Relaxed structures from a DFT study of La in place of Zr paired with a vacancy of O at the 180° domain wall on (100) in polar orthorhombic (Pca21) ZrO2

They can include metastable forms and reference structures, such as a clean host or a free molecule. Learned potentials proposed many of the starting structures, and made any amorphous part.

The defect with the wall at one place (LaO127Zr63, charge +1), relaxed in r2SCAN+rVV10:
191
Lattice="5.0826 5.0604 0 -5.0826 5.0604 0 -0.0706 -0.079 42.0612" pbc="T T T"
Zr -4.979 4.958 0.197
Zr 0.104 4.958 0.196
O -2.792 5.815 0.617
O 2.292 5.814 0.617
O -1.236 3.433 1.278
O -1.236 8.493 1.277
O 1.304 3.616 1.382
O 1.304 8.676 1.382
O -0.458 0.782 1.971
O -0.459 5.843 1.97
Zr -2.426 4.92 2.482
Zr 2.657 4.92 2.482
Zr 0.071 2.575 2.811
Zr 0.07 7.636 2.811
O -3.099 6.668 3.267
O 1.984 6.668 3.267
O -1.179 3.958 3.881
O 3.903 3.958 3.881
O -3.725 3.936 4.021
O 1.357 3.936 4.021
O -0.598 1.583 4.562
O -0.598 6.643 4.562
Zr -2.463 2.566 5.098
Zr -2.463 7.627 5.098
Zr 0.078 4.918 5.43
Zr 0.078 9.978 5.43
O -3.15 5.907 5.929
O 1.933 5.907 5.929
O -1.191 3.537 6.487
O -1.191 8.598 6.486
O 1.35 3.546 6.657
O 1.35 8.606 6.657
O -0.619 0.845 7.189
O -0.62 5.906 7.189
Zr -2.47 4.915 7.725
Zr 2.613 4.915 7.725
Zr 0.067 2.561 8.051
Zr 0.067 7.621 8.051
O -3.17 6.626 8.57
O 1.913 6.626 8.57
O -1.201 3.932 9.111
O 3.882 3.932 9.11
O -3.742 3.93 9.29
O 1.341 3.93 9.29
O -0.634 1.564 9.817
O -0.634 6.624 9.818
Zr -2.482 2.553 10.351
Zr -2.482 7.614 10.351
Zr 0.057 4.911 10.676
Zr 0.057 9.972 10.676
O -3.183 5.904 11.207
O 1.899 5.905 11.207
O -1.21 3.537 11.739
O -1.21 8.598 11.736
O 1.33 3.537 11.923
O 1.33 8.596 11.921
O -0.648 0.843 12.448
O -0.648 5.901 12.45
Zr -2.492 4.909 12.978
Zr 2.591 4.909 12.977
Zr 0.046 2.553 13.302
Zr 0.047 7.611 13.3
O -3.197 6.615 13.839
O 1.886 6.614 13.842
O -1.222 3.92 14.371
O 3.861 3.917 14.361
O -3.763 3.923 14.551
O 1.319 3.923 14.557
O -0.661 1.553 15.079
O -0.658 6.612 15.083
Zr -2.504 2.543 15.604
Zr -2.502 7.604 15.603
Zr 0.035 4.902 15.932
Zr 0.035 9.962 15.923
O -3.205 5.895 16.472
O 1.871 5.901 16.479
O -1.233 3.532 17.008
O -1.23 8.596 16.981
O 1.307 3.524 17.191
O 1.308 8.577 17.178
O -0.668 0.846 17.71
O -0.676 5.892 17.727
Zr -2.52 4.902 18.225
Zr 2.578 4.898 18.227
Zr 0.023 2.549 18.561
Zr 0.032 7.597 18.555
O -3.227 6.607 19.107
O 1.859 6.586 19.133
O 3.857 3.898 19.581
O -1.246 3.919 19.656
O -3.782 3.936 19.777
O 1.311 3.933 19.828
O -0.699 1.544 20.355
O -0.647 6.618 20.413
Zr 2.574 2.563 20.845
Zr -2.55 2.541 20.859
Zr -0.001 4.841 21.213
Zr -5.022 4.93 21.158
O -3.216 5.968 21.767
O 1.78 5.988 21.91
O -1.309 8.74 22.163
O -1.243 3.359 22.301
O 1.358 8.68 22.337
O 1.294 3.522 22.468
O -0.726 5.604 23.011
O -0.555 0.773 23.132
Zr -2.547 4.885 23.49
Zr 2.619 4.886 23.521
Zr 0.045 2.556 23.83
La 0.035 7.514 23.802
O -3.096 6.66 24.416
O 2.088 6.518 24.648
O -1.238 3.884 24.97
O 1.301 3.934 25.064
O 3.799 4.015 25.097
O -3.697 3.976 25.155
O -0.571 1.684 25.951
O -0.611 6.637 26.118
Zr -2.508 2.589 26.22
Zr -2.5 7.614 26.202
Zr 0.08 4.799 26.415
Zr -4.97 4.935 26.475
O -3.001 5.812 26.967
O 1.703 5.93 27.333
O 1.234 3.39 27.687
O 3.768 3.773 27.682
O -1.272 3.871 27.743
O 1.249 8.465 27.719
O 0.185 0.673 28.5
Zr -2.753 4.991 28.826
Zr 2.523 4.907 28.875
Zr -0.097 2.576 29.131
Zr -0.071 7.799 29.159
O -1.847 6.68 29.465
O 3.081 6.738 29.57
O 1.228 3.999 30.192
O -3.88 3.998 30.286
O -1.328 3.933 30.378
O 3.791 3.916 30.39
O 0.65 6.576 30.666
O 0.684 1.616 30.881
Zr -2.596 2.595 31.428
Zr 2.481 2.586 31.456
Zr -0.052 4.931 31.746
Zr -0.035 10.032 31.811
O -1.899 5.936 32.22
O 3.186 5.93 32.23
O 1.216 3.559 32.804
O 1.205 8.605 32.818
O -1.325 3.579 32.981
O -1.332 8.645 32.991
O 0.647 5.962 33.445
O 0.655 0.883 33.515
Zr -2.588 4.928 34.077
Zr 2.48 4.944 34.066
Zr -0.062 2.592 34.406
Zr -0.06 7.647 34.4
O -1.909 6.651 34.878
O 3.17 6.66 34.878
O -3.878 3.969 35.434
O 1.199 3.972 35.425
O -1.338 3.956 35.605
O 3.742 3.957 35.603
O 0.616 1.599 36.148
O 0.624 6.646 36.13
Zr -2.61 2.586 36.698
Zr 2.473 2.588 36.695
Zr -0.071 4.941 37.033
Zr -0.073 10.001 37.029
O -1.938 5.919 37.512
O 3.142 5.917 37.513
O 1.192 3.562 38.063
O 1.19 8.62 38.063
O -1.354 3.552 38.208
O -1.354 8.611 38.208
O 0.56 0.835 38.81
O 0.561 5.899 38.806
Zr -2.606 4.925 39.319
Zr 2.478 4.925 39.319
Zr -0.115 2.58 39.645
Zr -0.115 7.643 39.646
O -2.09 6.726 40.107
O 2.993 6.726 40.106
O -3.835 3.88 40.704
O 1.247 3.88 40.703
O -1.294 4.074 40.808
O 3.789 4.074 40.808
O 0.232 1.682 41.466
O 0.233 6.742 41.465
Zr -2.638 2.538 41.933
Zr 2.444 2.538 41.934
